Relaxed structures from a DFT study of these cases:
- MoO2Cl2 adsorbed on a full inhibitor layer of acetylacetone (enol) (bound by Hacac → C5H7O2* + ½ H2; 2.7 per nm²) on bare W(110)
- the reaction MoO2Cl2 → MoOCl2* + O* at a full inhibitor layer of acetylacetone (enol) (bound by Hacac → C5H7O2* + ½ H2; 2.7 per nm²) on bare W(110)
- the reaction MoO2Cl2 → MoO2Cl2* (between the inhibitors) at a full inhibitor layer of acetylacetone (enol) (bound by Hacac → C5H7O2* + ½ H2; 2.7 per nm²) on bare W(110)
- the reaction MoO2Cl2 → MoO2Cl* + Cl* at a full inhibitor layer of acetylacetone (enol) (bound by Hacac → C5H7O2* + ½ H2; 2.7 per nm²) on bare W(110)
- the reaction [C5H7O2]* + MoO2Cl2 → Cl* + [C5H7O2]MoO2Cl* at a full inhibitor layer of acetylacetone (enol) (bound by Hacac → C5H7O2* + ½ H2; 2.7 per nm²) on bare W(110)
- MoO2Cl2 adsorbed on a full inhibitor layer of acetylacetone (enol) (bound by Hacac → C5H7O2* + ½ H2; 2.7 per nm²), less one molecule per cell, on bare W(110)

They can include metastable forms and reference structures, such as a clean host or a free molecule. Learned potentials proposed many of the starting structures, and made any amorphous part.

A slab (C20Cl2H28MoO10W84, net moment 2.4 μB), relaxed in r2SCAN+rVV10 with the first 42 atoms held:
145
Lattice="12.9382 0 0 -5.9863 11.47 0 0 0 27.5" pbc="T T F"
W 3.862 0.273 6
W 11.586 0.819 6
W 6.373 1.365 6
W 1.159 1.912 6
W 8.883 2.458 6
W 3.669 3.004 6
W -1.545 3.55 6
W 6.179 4.096 6
W 0.965 4.643 6
W 8.69 5.189 6
W 3.476 5.735 6
W -1.738 6.281 6
W 5.986 6.827 6
W 0.772 7.374 6
W 8.497 7.92 6
W 3.283 8.466 6
W -1.931 9.012 6
W 5.793 9.558 6
W 0.579 10.104 6
W -4.635 10.651 6
W 3.09 11.197 6
W 0 0 8.235
W 7.724 0.546 8.235
W 2.51 1.092 8.235
W 10.235 1.639 8.235
W 5.021 2.185 8.235
W -0.193 2.731 8.235
W 7.531 3.277 8.235
W 2.317 3.823 8.235
W 10.042 4.37 8.235
W 4.828 4.916 8.235
W -0.386 5.462 8.235
W 7.338 6.008 8.235
W 2.124 6.554 8.235
W -3.09 7.101 8.235
W 4.635 7.647 8.235
W -0.579 8.193 8.235
W 7.145 8.739 8.235
W 1.931 9.285 8.235
W -3.283 9.832 8.235
W 4.441 10.378 8.235
W -0.772 10.924 8.235
W 8.668 5.186 10.449
W 0.762 7.372 10.44
W -1.949 8.999 10.437
W 5.787 9.556 10.447
W 3.107 11.184 10.444
W 3.856 0.263 10.485
W 11.612 0.82 10.455
W 6.371 1.349 10.499
W 1.156 1.901 10.491
W 8.861 2.456 10.458
W 3.649 3.01 10.47
W -1.533 3.535 10.508
W 6.159 4.064 10.476
W 0.952 4.653 10.463
W 3.468 5.712 10.516
W -1.753 6.261 10.483
W 5.974 6.818 10.463
W 8.501 7.918 10.482
W 3.269 8.439 10.463
W 0.593 10.117 10.491
W -4.636 10.628 10.51
W 4.454 10.287 12.539
W 2.489 1.066 12.586
W 10.213 1.568 12.63
W 7.365 5.941 12.583
W -0.573 8.214 12.594
W 7.843 0.525 12.686
W 7.526 3.248 12.652
W 2.237 3.84 12.735
W 9.933 4.278 12.7
W 4.889 4.911 12.668
W -0.441 5.418 12.695
W 2.024 6.585 12.732
W -3.091 7.022 12.701
W 4.665 7.611 12.677
W 7.063 8.65 12.655
W 1.947 9.333 12.699
W -0.862 10.926 12.656
W 4.966 2.108 12.779
W -0.136 2.795 12.752
W -3.187 9.783 12.755
W 6.929 11.351 12.851
O -1.37 6.853 13.875
O 0.998 8.056 13.96
O 12.033 1.457 14.111
O 4.08 3.693 14.128
O -3.875 11.157 14.167
O 7.569 1.93 14.267
O -0.698 4.13 14.329
O 4.703 6.294 14.301
O -3.604 8.384 14.27
O 1.559 10.725 14.265
C 5.53 0.658 14.643
C 3.359 6.531 14.644
C 10.734 1.521 14.7
C 6.212 1.991 14.662
C 10.199 2.861 14.71
C -2.082 4.166 14.723
C 2.459 5.368 14.704
C 7.981 8.338 14.683
C 2.835 3.954 14.785
C 7.357 9.603 14.914
C -5.105 10.964 14.85
Mo -0.695 9.029 15.142
C 0.38 10.891 15.136
H 9.241 2.879 15.219
H 7.936 6.232 15.153
H 4.637 0.677 15.27
H 1.568 5.566 15.299
H 4.788 10.995 15.445
H 3.833 8.436 15.505
H 6.438 9.512 15.484
H 6.225 3.936 15.611
C 7.669 7.198 15.61
C 10.413 0.515 15.748
H 9.332 0.446 15.84
H 0.661 1.4 15.837
H 6.606 7.176 15.846
C 3.297 7.52 15.775
H 2.839 2.139 15.913
C 6.091 2.882 15.872
H -1.982 6 15.872
C 2.602 3.196 16.043
C -2.288 4.964 15.981
H 2.274 7.77 16.037
C 0.76 0.345 16.077
H 1.551 3.287 16.32
H 9.597 4.93 16.263
H 5.125 2.765 16.355
H 8.255 7.294 16.532
C 0.91 11.12 16.547
H 7.495 0.564 16.592
H 6.865 2.608 16.596
Cl -2.311 9.975 16.556
H 12.832 0.037 16.658
H 1.647 0.191 16.695
H 10.835 0.769 16.726
H 3.781 7.079 16.655
H -1.703 4.523 16.798
H 3.199 3.602 16.868
Cl 0.019 7.615 16.912
H 1.532 10.278 16.857
H 0.081 11.21 17.248

A slab (C20Cl2H28MoO10W84), relaxed in r2SCAN+rVV10 with the first 42 atoms held:
145
Lattice="12.9382 0 0 -5.9863 11.47 0 0 0 27.5" pbc="T T F"
W 3.862 0.273 6
W 11.586 0.819 6
W 6.373 1.365 6
W 1.159 1.912 6
W 8.883 2.458 6
W 3.669 3.004 6
W -1.545 3.55 6
W 6.179 4.096 6
W 0.965 4.643 6
W 8.69 5.189 6
W 3.476 5.735 6
W -1.738 6.281 6
W 5.986 6.827 6
W 0.772 7.374 6
W 8.497 7.92 6
W 3.283 8.466 6
W -1.931 9.012 6
W 5.793 9.558 6
W 0.579 10.104 6
W -4.635 10.651 6
W 3.09 11.197 6
W 0 0 8.235
W 7.724 0.546 8.235
W 2.51 1.092 8.235
W 10.235 1.639 8.235
W 5.021 2.185 8.235
W -0.193 2.731 8.235
W 7.531 3.277 8.235
W 2.317 3.823 8.235
W 10.042 4.37 8.235
W 4.828 4.916 8.235
W -0.386 5.462 8.235
W 7.338 6.008 8.235
W 2.124 6.554 8.235
W -3.09 7.101 8.235
W 4.635 7.647 8.235
W -0.579 8.193 8.235
W 7.145 8.739 8.235
W 1.931 9.285 8.235
W -3.283 9.832 8.235
W 4.441 10.378 8.235
W -0.772 10.924 8.235
W 11.6 0.834 10.442
W 0.751 7.37 10.437
W -1.921 9.002 10.443
W 3.106 11.178 10.446
W 3.843 0.286 10.46
W 6.364 1.351 10.508
W 1.159 1.907 10.487
W 8.856 2.465 10.455
W 3.651 3.003 10.482
W -1.539 3.547 10.514
W 6.159 4.074 10.483
W 0.945 4.632 10.472
W 8.671 5.193 10.451
W 3.475 5.709 10.512
W -1.754 6.265 10.501
W 5.989 6.84 10.483
W 8.497 7.92 10.464
W 3.274 8.442 10.458
W 5.792 9.563 10.461
W 0.596 10.116 10.477
W -4.64 10.629 10.481
W 4.427 10.278 12.547
W 10.194 1.58 12.601
W 7.541 3.266 12.63
W 7.388 5.97 12.591
W 2.069 6.563 12.618
W -3.09 7.082 12.639
W -0.55 8.237 12.569
W -3.249 9.786 12.611
W 7.847 0.506 12.675
W 2.512 1.004 12.653
W -0.148 2.76 12.74
W 2.271 3.747 12.741
W 9.972 4.312 12.741
W 4.913 4.974 12.715
W -0.387 5.425 12.721
W 4.69 7.643 12.664
W 1.897 9.27 12.677
W -0.806 10.905 12.659
W 6.945 11.416 12.728
W 4.981 2.129 12.792
W 7.146 8.702 12.808
O 12.046 1.392 14.133
O 4.103 3.749 14.14
O 7.559 1.911 14.231
O -0.625 4.064 14.337
O 4.476 6.406 14.325
O 1.492 10.693 14.3
O -3.444 11.043 14.315
Cl -1.354 7.1 14.52
C 10.208 2.826 14.623
C 2.313 5.325 14.594
C 3.097 6.573 14.616
C 5.508 0.668 14.669
C 10.716 1.464 14.653
C 6.212 1.964 14.661
C 7.217 10.174 14.689
C 0.116 10.776 14.668
C -4.759 11.261 14.718
C 2.839 3.959 14.8
C -2.005 4.099 14.754
C 7.464 8.706 14.971
H 9.256 2.873 15.141
H 1.385 5.411 15.158
H 6.312 10.478 15.204
H 4.612 0.676 15.288
H 1.246 1.792 15.505
H 4.455 10.944 15.452
H 5.421 8.417 15.552
O -4.181 8.531 15.561
H 3.202 8.511 15.564
C 10.335 0.522 15.75
H 6.409 3.854 15.673
H 0.151 8.921 15.745
C 2.874 7.492 15.786
C 1.14 0.769 15.852
C 6.155 2.814 15.9
H 6.455 7.049 15.933
C 6.413 8.138 15.897
C -0.206 9.941 15.869
H 9.277 0.672 15.966
H 1.813 7.526 16.033
H -1.283 9.903 16.028
C 2.806 3.455 16.206
C -2.149 4.652 16.153
H 3.142 2.423 16.282
H -1.548 5.536 16.338
H 0.195 0.684 16.383
H 5.179 2.79 16.369
H 9.746 4.893 16.359
H 1.943 0.538 16.561
H 6.887 2.427 16.618
H 1.79 3.517 16.597
H 10.908 0.693 16.669
H 3.423 7.13 16.665
H 3.446 4.084 16.835
H 0.266 10.368 16.763
H -1.834 3.886 16.873
H 6.534 8.538 16.919
Mo -3.744 8.026 17.302
O -2.071 7.797 17.39
O 8.419 6.599 17.78
Cl -4.316 9.734 18.7

A slab (C15Cl2H21MoO8W84), relaxed in r2SCAN+rVV10 with the first 42 atoms held:
131
Lattice="12.9382 0 0 -5.9863 11.47 0 0 0 22.5" pbc="T T F"
W 3.862 0.273 6
W 11.586 0.819 6
W 6.373 1.365 6
W 1.159 1.912 6
W 8.883 2.458 6
W 3.669 3.004 6
W -1.545 3.55 6
W 6.179 4.096 6
W 0.965 4.643 6
W 8.69 5.189 6
W 3.476 5.735 6
W -1.738 6.281 6
W 5.986 6.827 6
W 0.772 7.374 6
W 8.497 7.92 6
W 3.283 8.466 6
W -1.931 9.012 6
W 5.793 9.558 6
W 0.579 10.104 6
W -4.635 10.651 6
W 3.09 11.197 6
W 0 0 8.235
W 7.724 0.546 8.235
W 2.51 1.092 8.235
W 10.235 1.639 8.235
W 5.021 2.185 8.235
W -0.193 2.731 8.235
W 7.531 3.277 8.235
W 2.317 3.823 8.235
W 10.042 4.37 8.235
W 4.828 4.916 8.235
W -0.386 5.462 8.235
W 7.338 6.008 8.235
W 2.124 6.554 8.235
W -3.09 7.101 8.235
W 4.635 7.647 8.235
W -0.579 8.193 8.235
W 7.145 8.739 8.235
W 1.931 9.285 8.235
W -3.283 9.832 8.235
W 4.441 10.378 8.235
W -0.772 10.924 8.235
W 8.676 5.199 10.446
W 0.755 7.393 10.419
W -1.928 8.994 10.447
W 5.783 9.559 10.448
W 3.842 0.277 10.465
W 11.594 0.826 10.462
W 6.376 1.347 10.488
W 1.15 1.891 10.517
W 8.865 2.462 10.461
W 3.662 2.997 10.463
W -1.534 3.53 10.512
W 6.169 4.068 10.471
W 0.962 4.636 10.478
W 3.489 5.72 10.492
W -1.756 6.252 10.47
W 5.984 6.822 10.477
W 8.511 7.928 10.492
W 3.273 8.448 10.479
W 0.597 10.127 10.467
W -4.638 10.632 10.529
W 3.09 11.193 10.454
W -0.579 8.159 12.544
W 4.468 10.362 12.522
W 2.558 1.071 12.621
W 7.534 3.326 12.587
W -0.373 5.482 12.636
W 7.341 6.004 12.582
W 2.01 6.542 12.599
W -0.81 10.841 12.634
W 7.815 0.519 12.73
W 10.167 1.619 12.669
W -0.156 2.787 12.742
W 9.964 4.373 12.71
W 4.836 4.858 12.681
W -3.126 7.095 12.68
W 7.031 8.711 12.688
W 1.922 9.278 12.709
W -3.173 9.806 12.726
W 5.014 2.112 12.756
W 2.365 3.787 12.755
W 4.647 7.634 12.784
W 6.91 11.406 12.853
O 2.887 7.885 13.981
O 7.081 1.949 14.096
O 11.984 1.504 14.171
O -0.78 4.183 14.211
O -3.631 11.189 14.245
O 4.832 6.229 14.326
O -3.546 8.447 14.308
O 1.465 10.712 14.355
C 10.681 1.6 14.746
C -2.122 4.247 14.724
Mo 2.973 5.751 14.68
C 8.018 8.456 14.675
C 0.091 10.664 14.704
C 5.353 0.437 14.793
C 5.79 1.841 14.76
C 10.154 2.945 14.779
C 7.416 9.767 14.83
C -4.95 11.112 14.778
H 4.396 0.319 15.297
H 9.197 2.982 15.294
Cl 2.347 3.522 15.251
H 7.945 6.4 15.303
H 0.165 8.597 15.321
H 6.511 9.726 15.429
H 4.652 11.061 15.474
H -1.858 6.16 15.653
C 7.668 7.393 15.679
C -0.23 9.558 15.671
C 10.338 0.594 15.795
H 1.011 1.527 15.841
H 5.996 3.705 15.786
H -1.308 9.465 15.805
H 9.256 0.573 15.931
C -2.201 5.156 15.915
H 6.596 7.387 15.876
C 0.919 0.461 16.032
C 5.748 2.664 16.009
H 9.708 5.22 16.267
H 4.744 2.639 16.432
H -0.039 0.283 16.517
Cl 1.713 6.434 16.541
H 8.21 7.561 16.619
H 0.237 9.758 16.643
H 1.709 0.159 16.729
H -1.571 4.777 16.728
H 10.809 0.821 16.758
H 6.449 2.277 16.76

A slab (C15Cl2H21MoO8W84), relaxed in r2SCAN+rVV10 with the first 42 atoms held:
131
Lattice="12.9382 0 0 -5.9863 11.47 0 0 0 22.5" pbc="T T F"
W 3.862 0.273 6
W 11.586 0.819 6
W 6.373 1.365 6
W 1.159 1.912 6
W 8.883 2.458 6
W 3.669 3.004 6
W -1.545 3.55 6
W 6.179 4.096 6
W 0.965 4.643 6
W 8.69 5.189 6
W 3.476 5.735 6
W -1.738 6.281 6
W 5.986 6.827 6
W 0.772 7.374 6
W 8.497 7.92 6
W 3.283 8.466 6
W -1.931 9.012 6
W 5.793 9.558 6
W 0.579 10.104 6
W -4.635 10.651 6
W 3.09 11.197 6
W 0 0 8.235
W 7.724 0.546 8.235
W 2.51 1.092 8.235
W 10.235 1.639 8.235
W 5.021 2.185 8.235
W -0.193 2.731 8.235
W 7.531 3.277 8.235
W 2.317 3.823 8.235
W 10.042 4.37 8.235
W 4.828 4.916 8.235
W -0.386 5.462 8.235
W 7.338 6.008 8.235
W 2.124 6.554 8.235
W -3.09 7.101 8.235
W 4.635 7.647 8.235
W -0.579 8.193 8.235
W 7.145 8.739 8.235
W 1.931 9.285 8.235
W -3.283 9.832 8.235
W 4.441 10.378 8.235
W -0.772 10.924 8.235
W 8.676 5.202 10.445
W 0.762 7.373 10.444
W 3.848 0.272 10.47
W 11.587 0.832 10.452
W 6.36 1.344 10.522
W 1.138 1.887 10.492
W 8.861 2.469 10.463
W 3.632 2.987 10.455
W -1.54 3.54 10.509
W 6.174 4.069 10.455
W 0.949 4.639 10.471
W 3.48 5.737 10.462
W -1.757 6.256 10.479
W 5.995 6.826 10.484
W 8.506 7.915 10.51
W 3.276 8.449 10.463
W -1.918 8.989 10.456
W 5.775 9.558 10.455
W 0.605 10.112 10.492
W -4.64 10.63 10.513
W 3.097 11.197 10.452
W 4.846 4.86 12.541
W 4.425 10.341 12.532
W 2.512 1.025 12.619
W 7.55 3.28 12.605
W 2.126 6.511 12.646
W -0.553 8.123 12.567
W 7.851 0.551 12.712
W 10.2 1.623 12.662
W -0.12 2.793 12.736
W 2.332 3.737 12.676
W 9.958 4.383 12.686
W -0.353 5.467 12.652
W 7.272 6.003 12.694
W -3.14 7.09 12.689
W 7.08 8.794 12.679
W 1.911 9.252 12.667
W -3.142 9.785 12.713
W -0.804 10.876 12.663
W 4.951 2.13 12.817
W 4.601 7.688 12.808
W 6.912 11.424 12.83
O 3.864 3.743 14.043
O 5.609 6.151 13.978
O 12.002 1.498 14.153
O 7.398 1.943 14.235
O 1.4 10.661 14.233
O -0.658 4.191 14.268
O -3.544 8.483 14.311
O -3.474 11.196 14.269
Mo 3.585 5.788 14.593
C 10.702 1.632 14.736
C 6.045 1.912 14.704
C 10.215 2.999 14.737
C -2.018 4.278 14.698
C 8.019 8.552 14.675
C 7.438 9.91 14.747
C 0.051 10.716 14.692
C -4.822 11.222 14.712
C 5.453 0.57 14.787
H 9.254 3.06 15.242
H 4.518 0.552 15.341
Cl 4.026 8.109 15.326
H 0.061 8.685 15.377
H 6.552 9.909 15.377
H 7.981 6.582 15.522
H 4.647 11.118 15.533
H -1.787 6.196 15.63
H 1.342 1.655 15.706
H 6.191 3.831 15.654
C -0.27 9.672 15.721
C 10.359 0.668 15.821
C 7.692 7.602 15.792
C 1.065 0.622 15.936
C 5.882 2.811 15.9
C -2.145 5.195 15.882
H -1.345 9.633 15.896
H 9.279 0.68 15.975
H 6.626 7.609 16.01
H 4.843 2.842 16.225
H 9.75 5.266 16.191
H 0.06 0.62 16.349
Cl 2.077 5.245 16.278
H 1.751 0.238 16.7
H 6.501 2.447 16.728
H -1.551 4.815 16.721
H 8.247 7.888 16.694
H 0.243 9.886 16.667
H 10.848 0.917 16.77

A slab (C15Cl2H21MoO8W84), relaxed in r2SCAN+rVV10 with the first 42 atoms held:
131
Lattice="12.9382 0 0 -5.9863 11.47 0 0 0 22.5" pbc="T T F"
W 3.862 0.273 6
W 11.586 0.819 6
W 6.373 1.365 6
W 1.159 1.912 6
W 8.883 2.458 6
W 3.669 3.004 6
W -1.545 3.55 6
W 6.179 4.096 6
W 0.965 4.643 6
W 8.69 5.189 6
W 3.476 5.735 6
W -1.738 6.281 6
W 5.986 6.827 6
W 0.772 7.374 6
W 8.497 7.92 6
W 3.283 8.466 6
W -1.931 9.012 6
W 5.793 9.558 6
W 0.579 10.104 6
W -4.635 10.651 6
W 3.09 11.197 6
W 0 0 8.235
W 7.724 0.546 8.235
W 2.51 1.092 8.235
W 10.235 1.639 8.235
W 5.021 2.185 8.235
W -0.193 2.731 8.235
W 7.531 3.277 8.235
W 2.317 3.823 8.235
W 10.042 4.37 8.235
W 4.828 4.916 8.235
W -0.386 5.462 8.235
W 7.338 6.008 8.235
W 2.124 6.554 8.235
W -3.09 7.101 8.235
W 4.635 7.647 8.235
W -0.579 8.193 8.235
W 7.145 8.739 8.235
W 1.931 9.285 8.235
W -3.283 9.832 8.235
W 4.441 10.378 8.235
W -0.772 10.924 8.235
W 8.677 5.202 10.444
W 0.762 7.373 10.444
W 3.848 0.271 10.471
W 11.587 0.831 10.451
W 6.361 1.344 10.524
W 1.139 1.886 10.493
W 8.861 2.469 10.463
W 3.632 2.986 10.455
W -1.539 3.539 10.509
W 6.174 4.07 10.456
W 0.95 4.639 10.472
W 3.48 5.736 10.462
W -1.757 6.255 10.479
W 5.995 6.827 10.484
W 8.506 7.915 10.511
W 3.276 8.449 10.463
W -1.918 8.988 10.457
W 5.775 9.558 10.454
W 0.605 10.112 10.492
W -4.639 10.629 10.513
W 3.096 11.197 10.452
W 4.844 4.862 12.54
W 4.424 10.341 12.532
W 2.512 1.025 12.621
W 7.55 3.282 12.607
W 2.124 6.511 12.646
W -0.554 8.122 12.567
W 7.85 0.55 12.711
W 10.201 1.622 12.662
W -0.121 2.793 12.735
W 2.331 3.738 12.676
W 9.957 4.383 12.685
W -0.355 5.465 12.653
W 7.271 6.002 12.695
W -3.141 7.089 12.69
W 7.078 8.794 12.679
W 1.911 9.252 12.668
W -3.143 9.784 12.713
W -0.805 10.875 12.667
W 4.951 2.131 12.816
W 4.601 7.689 12.806
W 6.912 11.423 12.83
O 3.862 3.744 14.043
O 5.605 6.155 13.977
O 12.001 1.497 14.152
O 7.404 1.944 14.237
O 1.392 10.661 14.23
O -0.655 4.19 14.271
O -3.545 8.482 14.311
O -3.473 11.195 14.269
Mo 3.581 5.789 14.591
C 10.701 1.632 14.736
C 6.049 1.917 14.702
C 10.216 2.999 14.739
C -2.015 4.277 14.698
C 8.016 8.552 14.674
C 7.437 9.911 14.747
C 0.045 10.719 14.696
C -4.822 11.222 14.712
C 5.451 0.577 14.785
H 9.256 3.062 15.244
H 4.516 0.562 15.34
Cl 4.021 8.109 15.326
H 0.068 8.696 15.397
H 6.552 9.911 15.377
H 7.978 6.582 15.523
H 4.646 11.117 15.531
H -1.784 6.197 15.627
H 1.347 1.655 15.706
H 6.199 3.835 15.654
C -0.272 9.683 15.732
C 10.357 0.666 15.82
C 7.69 7.603 15.792
C 1.065 0.623 15.935
C 5.887 2.815 15.898
C -2.145 5.197 15.879
H -1.348 9.637 15.903
H 9.277 0.678 15.973
H 6.623 7.61 16.009
H 4.848 2.849 16.224
H 9.749 5.271 16.185
H 0.059 0.626 16.345
Cl 2.081 5.235 16.28
H 1.747 0.236 16.701
H 6.504 2.449 16.728
H -1.555 4.818 16.722
H 8.245 7.89 16.694
H 0.235 9.91 16.678
H 10.845 0.914 16.77

A slab (C15Cl2H21MoO8W84), relaxed in r2SCAN+rVV10 with the first 42 atoms held:
131
Lattice="12.9382 0 0 -5.9863 11.47 0 0 0 22.5" pbc="T T F"
W 3.862 0.273 6
W 11.586 0.819 6
W 6.373 1.365 6
W 1.159 1.912 6
W 8.883 2.458 6
W 3.669 3.004 6
W -1.545 3.55 6
W 6.179 4.096 6
W 0.965 4.643 6
W 8.69 5.189 6
W 3.476 5.735 6
W -1.738 6.281 6
W 5.986 6.827 6
W 0.772 7.374 6
W 8.497 7.92 6
W 3.283 8.466 6
W -1.931 9.012 6
W 5.793 9.558 6
W 0.579 10.104 6
W -4.635 10.651 6
W 3.09 11.197 6
W 0 0 8.235
W 7.724 0.546 8.235
W 2.51 1.092 8.235
W 10.235 1.639 8.235
W 5.021 2.185 8.235
W -0.193 2.731 8.235
W 7.531 3.277 8.235
W 2.317 3.823 8.235
W 10.042 4.37 8.235
W 4.828 4.916 8.235
W -0.386 5.462 8.235
W 7.338 6.008 8.235
W 2.124 6.554 8.235
W -3.09 7.101 8.235
W 4.635 7.647 8.235
W -0.579 8.193 8.235
W 7.145 8.739 8.235
W 1.931 9.285 8.235
W -3.283 9.832 8.235
W 4.441 10.378 8.235
W -0.772 10.924 8.235
W 11.593 0.831 10.45
W 8.672 5.197 10.445
W 0.753 7.387 10.429
W 3.843 0.271 10.468
W 6.375 1.341 10.491
W 1.15 1.889 10.511
W 8.862 2.462 10.454
W 3.66 2.999 10.461
W -1.539 3.528 10.507
W 6.167 4.069 10.472
W 0.96 4.633 10.481
W 3.49 5.717 10.48
W -1.757 6.253 10.468
W 5.982 6.81 10.468
W 8.513 7.927 10.487
W 3.272 8.444 10.492
W -1.925 8.992 10.451
W 5.782 9.558 10.45
W 0.597 10.11 10.482
W -4.639 10.63 10.519
W 3.094 11.188 10.471
W 2.556 1.072 12.623
W 7.533 3.314 12.595
W -0.389 5.47 12.643
W 7.334 5.999 12.583
W 2.014 6.504 12.627
W -0.568 8.139 12.56
W 7.066 8.703 12.644
W 4.452 10.371 12.57
W -0.814 10.842 12.643
W 7.798 0.561 12.725
W 10.162 1.606 12.665
W 4.994 2.113 12.742
W -0.167 2.776 12.735
W 2.337 3.771 12.741
W 9.952 4.372 12.692
W 4.814 4.887 12.674
W -3.123 7.089 12.686
W 1.917 9.23 12.744
W -3.166 9.797 12.725
W 4.642 7.635 12.771
W 6.91 11.392 12.824
O 3.7 9.112 13.899
O 7.1 1.963 14.138
O 11.959 1.501 14.158
O -0.765 4.178 14.229
O -3.616 11.18 14.242
O -3.564 8.446 14.308
O 1.39 10.715 14.289
O 4.869 6.312 14.361
C 10.657 1.613 14.742
C 5.787 1.876 14.748
C 10.141 2.969 14.747
C -2.112 4.257 14.711
Mo 3.084 5.78 14.698
C 7.993 8.46 14.654
C 0.029 10.694 14.705
C -4.951 11.12 14.745
C 5.326 0.485 14.799
C 7.385 9.78 14.769
H 4.37 0.384 15.307
H 9.183 3.016 15.261
Cl 2.13 3.684 15.253
H 7.912 6.423 15.341
H 0.1 8.635 15.33
H 6.472 9.746 15.356
H -1.856 6.171 15.643
H 4.627 11.104 15.565
H 5.969 3.761 15.736
C 7.64 7.428 15.688
C -0.272 9.601 15.691
C 10.325 0.653 15.835
H 1.099 1.507 15.842
C -2.209 5.169 15.899
H 6.569 7.432 15.889
H -1.347 9.522 15.854
C 0.922 0.448 16.013
H 9.243 0.645 15.981
C 5.687 2.732 15.973
H 9.694 5.24 16.232
H 4.657 2.739 16.332
H -0.064 0.332 16.456
Cl 2.243 6.827 16.608
H 8.185 7.622 16.621
H 0.225 9.801 16.648
H 1.662 0.08 16.733
H -1.599 4.784 16.725
H 10.801 0.929 16.782
H 6.333 2.356 16.776
